Relaxed structures from a DFT study of CF2C(O)CHC(CF3)(O)O adsorbed on Cu(111)

They can include metastable forms and reference structures, such as a clean host or a free molecule. Learned potentials proposed many of the starting structures, and made any amorphous part.

A slab (C5Cu100F5HO3), relaxed in rev-vdW-DF2 with the first 50 atoms held:
114
Lattice="12.7551 0 0 -6.3776 11.0463 0 0 0 25" pbc="T T F"
Cu 1.275 0.736 6
Cu 3.826 0.736 6
Cu 6.378 0.736 6
Cu 8.929 0.736 6
Cu 11.48 0.736 6
Cu 0 2.946 6
Cu 2.551 2.946 6
Cu 5.102 2.946 6
Cu 7.653 2.946 6
Cu 10.204 2.946 6
Cu -1.276 5.155 6
Cu 1.275 5.155 6
Cu 3.826 5.155 6
Cu 6.378 5.155 6
Cu 8.929 5.155 6
Cu -2.551 7.364 6
Cu 0 7.364 6
Cu 2.551 7.364 6
Cu 5.102 7.364 6
Cu 7.653 7.364 6
Cu -3.827 9.573 6
Cu -1.276 9.573 6
Cu 1.275 9.573 6
Cu 3.826 9.573 6
Cu 6.378 9.573 6
Cu 0 0 8.083
Cu 2.551 0 8.083
Cu 5.102 0 8.083
Cu 7.653 0 8.083
Cu 10.204 0 8.083
Cu -1.276 2.209 8.083
Cu 1.276 2.209 8.083
Cu 3.826 2.209 8.083
Cu 6.378 2.209 8.083
Cu 8.929 2.209 8.083
Cu -2.551 4.418 8.083
Cu 0 4.418 8.083
Cu 2.551 4.418 8.083
Cu 5.102 4.418 8.083
Cu 7.653 4.418 8.083
Cu -3.827 6.628 8.083
Cu -1.276 6.628 8.083
Cu 1.275 6.628 8.083
Cu 3.826 6.628 8.083
Cu 6.378 6.628 8.083
Cu -5.102 8.837 8.083
Cu -2.551 8.837 8.083
Cu 0 8.837 8.083
Cu 2.551 8.837 8.083
Cu 5.102 8.837 8.083
Cu -0.01 1.474 10.148
Cu 2.549 1.476 10.14
Cu 5.098 1.467 10.133
Cu 10.194 1.475 10.148
Cu -1.283 3.685 10.143
Cu 1.271 3.687 10.149
Cu -2.546 5.895 10.137
Cu 0.008 5.895 10.144
Cu 7.661 5.914 10.146
Cu -1.272 8.101 10.139
Cu 1.275 8.102 10.138
Cu -5.105 10.305 10.143
Cu -2.555 10.29 10.132
Cu 2.539 10.313 10.141
Cu 7.635 1.487 10.178
Cu 3.825 3.691 10.161
Cu 6.37 3.693 10.172
Cu 8.897 3.672 10.179
Cu 2.588 5.878 10.191
Cu 5.116 5.895 10.21
Cu -3.836 8.093 10.15
Cu 3.836 8.098 10.162
Cu 6.372 8.087 10.195
Cu -0.004 10.321 10.156
Cu 5.097 10.308 10.151
Cu 1.247 0.733 12.206
Cu 3.773 0.673 12.173
Cu 6.346 0.679 12.243
Cu 8.923 0.736 12.203
Cu 11.464 0.751 12.214
Cu 4.999 2.823 12.152
Cu -0.021 2.947 12.214
Cu 2.477 2.907 12.197
Cu 10.213 2.942 12.209
Cu -1.255 5.157 12.21
Cu 1.258 5.153 12.208
Cu 6.531 5.199 12.188
Cu 9.017 5.167 12.183
Cu -2.515 7.372 12.195
Cu -0.006 7.365 12.211
Cu 2.493 7.377 12.197
Cu -3.822 9.589 12.201
Cu -1.285 9.559 12.209
Cu 1.26 9.577 12.213
Cu 3.788 9.621 12.203
Cu 6.357 9.62 12.2
Cu 7.691 2.956 12.308
Cu 3.818 5.173 12.328
Cu 5.011 7.451 12.264
Cu 7.72 7.454 12.296
O 6.364 2.663 13.771
O 4.44 3.956 13.769
O 5.06 6.825 14.158
C 6.607 4.962 14.323
C 6.237 6.329 14.307
C 7.392 7.341 14.285
C 5.687 3.766 14.392
H 7.616 4.755 14.69
F 7.024 8.509 14.894
F 8.5 6.887 14.962
F 4.64 2.227 15.907
C 5.401 3.339 15.86
F 6.556 3.084 16.521
F 4.751 4.32 16.525

A slab (C5Cu100F5HO3), relaxed in rev-vdW-DF2 with the first 50 atoms held:
114
Lattice="12.7551 0 0 -6.3776 11.0463 0 0 0 25" pbc="T T F"
Cu 1.275 0.736 6
Cu 3.826 0.736 6
Cu 6.378 0.736 6
Cu 8.929 0.736 6
Cu 11.48 0.736 6
Cu 0 2.946 6
Cu 2.551 2.946 6
Cu 5.102 2.946 6
Cu 7.653 2.946 6
Cu 10.204 2.946 6
Cu -1.276 5.155 6
Cu 1.275 5.155 6
Cu 3.826 5.155 6
Cu 6.378 5.155 6
Cu 8.929 5.155 6
Cu -2.551 7.364 6
Cu 0 7.364 6
Cu 2.551 7.364 6
Cu 5.102 7.364 6
Cu 7.653 7.364 6
Cu -3.827 9.573 6
Cu -1.276 9.573 6
Cu 1.275 9.573 6
Cu 3.826 9.573 6
Cu 6.378 9.573 6
Cu 0 0 8.083
Cu 2.551 0 8.083
Cu 5.102 0 8.083
Cu 7.653 0 8.083
Cu 10.204 0 8.083
Cu -1.276 2.209 8.083
Cu 1.276 2.209 8.083
Cu 3.826 2.209 8.083
Cu 6.378 2.209 8.083
Cu 8.929 2.209 8.083
Cu -2.551 4.418 8.083
Cu 0 4.418 8.083
Cu 2.551 4.418 8.083
Cu 5.102 4.418 8.083
Cu 7.653 4.418 8.083
Cu -3.827 6.628 8.083
Cu -1.276 6.628 8.083
Cu 1.275 6.628 8.083
Cu 3.826 6.628 8.083
Cu 6.378 6.628 8.083
Cu -5.102 8.837 8.083
Cu -2.551 8.837 8.083
Cu 0 8.837 8.083
Cu 2.551 8.837 8.083
Cu 5.102 8.837 8.083
Cu 5.098 1.473 10.134
Cu 10.198 1.478 10.139
Cu -1.276 3.683 10.143
Cu 1.276 3.685 10.147
Cu 3.82 3.675 10.138
Cu 6.37 3.68 10.137
Cu 8.91 3.695 10.134
Cu -2.559 5.9 10.145
Cu 0.002 5.899 10.147
Cu 2.551 5.895 10.139
Cu 5.096 5.888 10.135
Cu 7.646 5.902 10.149
Cu 1.278 8.109 10.146
Cu 6.39 8.084 10.145
Cu 0.004 10.319 10.139
Cu 0.001 1.471 10.166
Cu 2.516 1.453 10.188
Cu 7.659 1.472 10.154
Cu -3.841 8.115 10.193
Cu -1.279 8.106 10.151
Cu 3.824 8.134 10.177
Cu -5.112 10.302 10.209
Cu -2.562 10.304 10.159
Cu 2.569 10.32 10.18
Cu 5.11 10.309 10.176
Cu 3.857 0.784 12.189
Cu 6.373 0.751 12.21
Cu 8.88 0.792 12.241
Cu 11.418 0.879 12.164
Cu -0.004 3.031 12.196
Cu 2.549 2.968 12.201
Cu 5.094 2.951 12.206
Cu 7.632 2.963 12.211
Cu 10.168 3.021 12.179
Cu 3.806 5.139 12.203
Cu 6.351 5.119 12.192
Cu 8.932 5.142 12.203
Cu -1.273 5.183 12.21
Cu 1.279 5.175 12.211
Cu 5.055 7.289 12.178
Cu -2.51 7.361 12.205
Cu 0.01 7.372 12.212
Cu 2.531 7.359 12.203
Cu 6.337 9.417 12.189
Cu -1.225 9.584 12.2
Cu 1.268 9.579 12.2
Cu 1.288 0.747 12.323
Cu 7.685 7.258 12.289
Cu 3.801 9.541 12.315
Cu -3.716 9.617 12.259
O -0.058 0.794 13.778
O 4.24 10.822 13.783
O -4.259 9.856 14.16
C 7.767 7.582 14.28
C 7.475 9.088 14.31
C 6.108 9.456 14.327
C 5.535 10.853 14.399
H 5.421 8.687 14.689
F -3.791 7.308 14.882
F 6.821 6.845 14.952
C 11.693 0.264 15.871
F 11.112 1.48 15.923
F 0.116 0.333 16.53
F 4.52 10.438 16.533

A slab (C5Cu100F5HO3), relaxed in rev-vdW-DF2 with the first 50 atoms held:
114
Lattice="12.7551 0 0 -6.3776 11.0463 0 0 0 25" pbc="T T F"
Cu 1.275 0.736 6
Cu 3.826 0.736 6
Cu 6.378 0.736 6
Cu 8.929 0.736 6
Cu 11.48 0.736 6
Cu 0 2.946 6
Cu 2.551 2.946 6
Cu 5.102 2.946 6
Cu 7.653 2.946 6
Cu 10.204 2.946 6
Cu -1.276 5.155 6
Cu 1.275 5.155 6
Cu 3.826 5.155 6
Cu 6.378 5.155 6
Cu 8.929 5.155 6
Cu -2.551 7.364 6
Cu 0 7.364 6
Cu 2.551 7.364 6
Cu 5.102 7.364 6
Cu 7.653 7.364 6
Cu -3.827 9.573 6
Cu -1.276 9.573 6
Cu 1.275 9.573 6
Cu 3.826 9.573 6
Cu 6.378 9.573 6
Cu 0 0 8.083
Cu 2.551 0 8.083
Cu 5.102 0 8.083
Cu 7.653 0 8.083
Cu 10.204 0 8.083
Cu -1.276 2.209 8.083
Cu 1.276 2.209 8.083
Cu 3.826 2.209 8.083
Cu 6.378 2.209 8.083
Cu 8.929 2.209 8.083
Cu -2.551 4.418 8.083
Cu 0 4.418 8.083
Cu 2.551 4.418 8.083
Cu 5.102 4.418 8.083
Cu 7.653 4.418 8.083
Cu -3.827 6.628 8.083
Cu -1.276 6.628 8.083
Cu 1.275 6.628 8.083
Cu 3.826 6.628 8.083
Cu 6.378 6.628 8.083
Cu -5.102 8.837 8.083
Cu -2.551 8.837 8.083
Cu 0 8.837 8.083
Cu 2.551 8.837 8.083
Cu 5.102 8.837 8.083
Cu 0.012 1.486 10.143
Cu 7.649 1.473 10.138
Cu 10.215 1.484 10.137
Cu 6.362 3.671 10.147
Cu 8.925 3.675 10.138
Cu 5.081 5.889 10.148
Cu 7.636 5.885 10.133
Cu 1.301 8.123 10.082
Cu 3.826 8.112 10.143
Cu 6.361 8.112 10.133
Cu 2.565 10.331 10.128
Cu 5.105 10.329 10.134
Cu 2.575 1.456 10.191
Cu 5.081 1.455 10.172
Cu -1.28 3.708 10.186
Cu 1.271 3.705 10.195
Cu 3.816 3.677 10.153
Cu -2.561 5.892 10.171
Cu -0.012 5.874 10.153
Cu 2.516 5.894 10.191
Cu -3.826 8.097 10.167
Cu -1.291 8.093 10.165
Cu -5.093 10.309 10.16
Cu -2.547 10.291 10.217
Cu -0.017 10.306 10.152
Cu 0.162 7.428 12.045
Cu 1.253 0.753 12.213
Cu 6.419 0.767 12.186
Cu 8.947 0.762 12.204
Cu 11.477 0.754 12.208
Cu -0.013 2.941 12.224
Cu 2.538 2.948 12.231
Cu 5.075 2.945 12.207
Cu 7.628 2.935 12.209
Cu 10.176 2.932 12.205
Cu 3.798 5.146 12.218
Cu 6.318 5.129 12.212
Cu 8.821 5.098 12.173
Cu -2.71 7.33 12.232
Cu 7.538 7.315 12.163
Cu 2.627 7.402 12.21
Cu 5.079 7.362 12.214
Cu -1.141 9.535 12.249
Cu -3.964 9.566 12.237
Cu 1.363 9.633 12.161
Cu 3.841 9.604 12.208
Cu 6.316 9.581 12.197
Cu -1.326 5.101 12.293
Cu 3.873 0.686 12.395
Cu 1.234 5.163 12.366
O -1.79 6.42 13.712
O 0.505 6.773 13.857
O -3.309 8.845 13.977
C -2.147 9.38 14.238
C -0.924 8.669 14.293
C -2.156 10.909 14.285
C -0.757 7.127 14.362
H -0.073 9.206 14.722
F 5.378 0.368 14.849
F 3.187 0.304 15.069
C -0.804 6.673 15.857
F -0.627 5.339 15.958
F -1.99 6.984 16.424
F 0.17 7.278 16.578

A slab (C5Cu100F5HO3), relaxed in rev-vdW-DF2 with the first 50 atoms held:
114
Lattice="12.7551 0 0 -6.3776 11.0463 0 0 0 25" pbc="T T F"
Cu 1.275 0.736 6
Cu 3.826 0.736 6
Cu 6.378 0.736 6
Cu 8.929 0.736 6
Cu 11.48 0.736 6
Cu 0 2.946 6
Cu 2.551 2.946 6
Cu 5.102 2.946 6
Cu 7.653 2.946 6
Cu 10.204 2.946 6
Cu -1.276 5.155 6
Cu 1.275 5.155 6
Cu 3.826 5.155 6
Cu 6.378 5.155 6
Cu 8.929 5.155 6
Cu -2.551 7.364 6
Cu 0 7.364 6
Cu 2.551 7.364 6
Cu 5.102 7.364 6
Cu 7.653 7.364 6
Cu -3.827 9.573 6
Cu -1.276 9.573 6
Cu 1.275 9.573 6
Cu 3.826 9.573 6
Cu 6.378 9.573 6
Cu 0 0 8.083
Cu 2.551 0 8.083
Cu 5.102 0 8.083
Cu 7.653 0 8.083
Cu 10.204 0 8.083
Cu -1.276 2.209 8.083
Cu 1.276 2.209 8.083
Cu 3.826 2.209 8.083
Cu 6.378 2.209 8.083
Cu 8.929 2.209 8.083
Cu -2.551 4.418 8.083
Cu 0 4.418 8.083
Cu 2.551 4.418 8.083
Cu 5.102 4.418 8.083
Cu 7.653 4.418 8.083
Cu -3.827 6.628 8.083
Cu -1.276 6.628 8.083
Cu 1.275 6.628 8.083
Cu 3.826 6.628 8.083
Cu 6.378 6.628 8.083
Cu -5.102 8.837 8.083
Cu -2.551 8.837 8.083
Cu 0 8.837 8.083
Cu 2.551 8.837 8.083
Cu 5.102 8.837 8.083
Cu 0.02 1.486 10.097
Cu 2.567 1.476 10.129
Cu 5.114 1.476 10.141
Cu 1.284 3.682 10.14
Cu 3.842 3.678 10.132
Cu 6.389 3.686 10.141
Cu -0.011 5.884 10.147
Cu 2.551 5.878 10.132
Cu -1.296 8.099 10.148
Cu 1.262 8.097 10.137
Cu -2.56 10.308 10.141
Cu -0.012 10.313 10.142
Cu 7.681 1.454 10.195
Cu 10.185 1.476 10.159
Cu -1.288 3.668 10.175
Cu 8.932 3.681 10.175
Cu -2.564 5.893 10.152
Cu 5.101 5.903 10.156
Cu 7.644 5.925 10.185
Cu -3.859 8.096 10.172
Cu 3.823 8.103 10.16
Cu 6.355 8.12 10.223
Cu -5.124 10.302 10.156
Cu 2.542 10.311 10.168
Cu 5.087 10.316 10.175
Cu 11.594 0.881 12.091
Cu 3.848 0.748 12.207
Cu 6.359 0.729 12.213
Cu 1.351 0.791 12.166
Cu 2.573 2.949 12.204
Cu 5.108 2.938 12.208
Cu 7.642 2.939 12.219
Cu 0.055 3.014 12.201
Cu 1.256 5.149 12.21
Cu 3.79 5.098 12.19
Cu 6.376 5.124 12.203
Cu -1.299 5.158 12.218
Cu 8.916 5.16 12.223
Cu 5.015 7.245 12.237
Cu -0.05 7.342 12.214
Cu 2.454 7.298 12.165
Cu -2.568 7.357 12.211
Cu 1.178 9.527 12.18
Cu 3.729 9.454 12.197
Cu -3.793 9.601 12.19
Cu -1.3 9.569 12.211
Cu 8.89 0.727 12.341
Cu 10.182 2.957 12.288
Cu 6.392 9.712 12.267
Cu 7.632 7.417 12.377
O 3.41 10.611 13.721
O 11.267 1.339 13.943
O 4.769 8.03 14.037
C 7.14 8.034 14.292
C 5.803 8.782 14.267
C 5.794 10.196 14.316
C 10.928 0.072 14.402
H -6.072 10.667 14.745
F -4.607 8.79 14.857
F 7.037 6.9 15.051
C 10.49 0.211 15.896
F 9.431 1.038 16.012
F 3.77 10.06 16.42
F 11.497 0.716 16.648
